Relaxed structures from a DFT study of the reaction C5H7O2* + H* → Hacac at a full inhibitor layer of acetylacetone (enol) (bound by Hacac + OH* → C5H7O2* + H2O; 3.1 per nm²) on amorphous Ta2O5 with 4.7 OH per nm²

They can include metastable forms and reference structures, such as a clean host or a free molecule. Learned potentials proposed many of the starting structures, and made any amorphous part.

A slab (C15H28O68Ta24), relaxed in r2SCAN+rVV10 with the first 49 atoms held:
135
Lattice="11.1278 0 0 -0.443 11.4116 0 0 0 32.5" pbc="T T F"
H 3.724 9.519 6
H 2.882 7.387 6.176
O 2.842 9.295 6.318
O 2.924 6.495 6.567
H 0.595 9.244 6.573
H 1.854 0.684 7.546
O 0.745 9.534 7.479
H 6.773 5.905 7.679
O 9.882 7.999 7.74
O 7.698 6.181 7.752
O 4.599 10.291 7.785
O 2.536 0.328 8.125
O 4.84 5.154 8.054
Ta 2.679 9.712 8.248
Ta 3.183 6.081 8.387
O 7.596 0.341 8.471
O 9.711 10.951 8.577
H 5.228 4.593 8.747
O 1.61 5.16 8.701
O 10.525 2.332 8.774
O 10.202 5.142 8.752
Ta 9.133 6.652 8.841
O 3.209 7.957 8.753
Ta 5.841 0.005 9.033
O 1.934 2.64 8.963
Ta 10.502 9.309 9.037
O 4.866 1.625 9.154
Ta 9.224 1.087 9.33
Ta 0.371 3.85 9.551
O 7.918 2.576 9.663
O 1.227 9.525 9.707
Ta 3.028 1.444 9.814
O 8.508 8.423 9.819
O 3.427 10.754 9.916
O -0.254 7.551 10.129
O 3.652 5.793 10.381
O 8.093 5.995 10.474
O 5.946 4.169 10.618
O 5.814 10.594 10.649
Ta 7.89 4.029 10.814
O 9.86 3.814 10.904
O 9.649 0.663 11.041
O 5.704 8.032 10.97
O 10.435 9.963 11.014
O 1.763 1.004 11.234
O 3.557 2.826 11.165
O 1.224 3.877 11.188
Ta 7.494 7.897 11.373
O 2.809 8.551 11.393
Ta 4.335 4.609 11.55
Ta 0.792 8.462 11.554
Ta 4.381 9.509 11.571
Ta 0.203 0.014 12.216
O 1.2 6.718 12.38
O -0.05 2.043 12.524
O 7.734 9.338 12.542
O 3.794 11.146 12.492
O 7.97 3.47 12.556
Ta 1.933 2.71 12.705
O 1.006 9.992 12.713
O 10.243 8.092 12.844
O 5.353 5.523 12.889
Ta 9.968 3.519 13.014
O 2.909 4.573 12.959
O 9.948 5.368 13.001
O 7.687 6.746 12.975
O 4.861 8.968 13.356
O 3.562 2.228 13.631
O 9.647 11.189 13.578
O 1.585 0.878 13.78
O 0.761 3.895 13.851
Ta 1.682 5.818 13.937
Ta 3.446 0.324 14.044
Ta 9.621 6.907 14.123
O 2.99 7.167 14.182
Ta 6.516 5.881 14.334
Ta 8.356 10.012 14.303
O 9.214 3.006 14.691
O 6.952 10.967 14.837
O 2.869 9.966 14.941
O 6.316 4.102 15.039
O 0.149 6.529 14.972
O 8.517 8.239 15.025
Ta 4.031 8.49 15.016
O 8.311 5.581 15.171
O 5.578 7.114 15.324
O 4.772 0.705 15.358
O 2.488 5.158 15.734
H 4.169 3.134 15.92
Ta 7.919 3.595 15.965
O 9.437 10.383 16.033
H 1.03 0.315 16.058
O 5.222 9.609 16.348
H 0.864 10.044 16.441
O 7.273 1.949 16.53
Ta 6.164 0.288 16.6
H 6.022 9.116 16.573
H 2.66 2.744 16.712
C 3.182 4.799 16.736
C 3.56 3.361 16.8
O 3.174 7.764 16.756
C 0.438 10.969 16.835
C 10.092 10.819 17.018
O 9.567 3.907 17.166
H 0.706 5.546 17.332
O 7.121 4.75 17.535
O 7.296 10.727 17.575
H 4.113 3.09 17.696
H 0.957 11.264 17.745
C 3.519 5.67 17.789
C 3.383 7.056 17.799
C 9.926 4.915 17.875
H 6.067 7.089 17.971
O 5.3 0.609 18.078
H 0.701 4.036 18.241
C 0.247 5.024 18.178
C 7.656 5.729 18.166
C 9.49 11.163 18.245
C 9.03 5.882 18.318
C 8.121 11.126 18.475
H 3.889 5.203 18.691
C 6.716 6.718 18.767
H 9.405 6.728 18.875
H 10.579 0.093 19.041
H 4.207 8.644 18.955
H 0.439 5.599 19.082
C 3.487 7.83 19.078
H 7.241 7.546 19.238
H 2.52 8.306 19.263
H 6.074 6.222 19.497
H 7.281 0.952 19.624
C 7.994 0.142 19.791
H 3.748 7.208 19.931
H 6.969 10.731 20.215
H 8.765 0.45 20.494
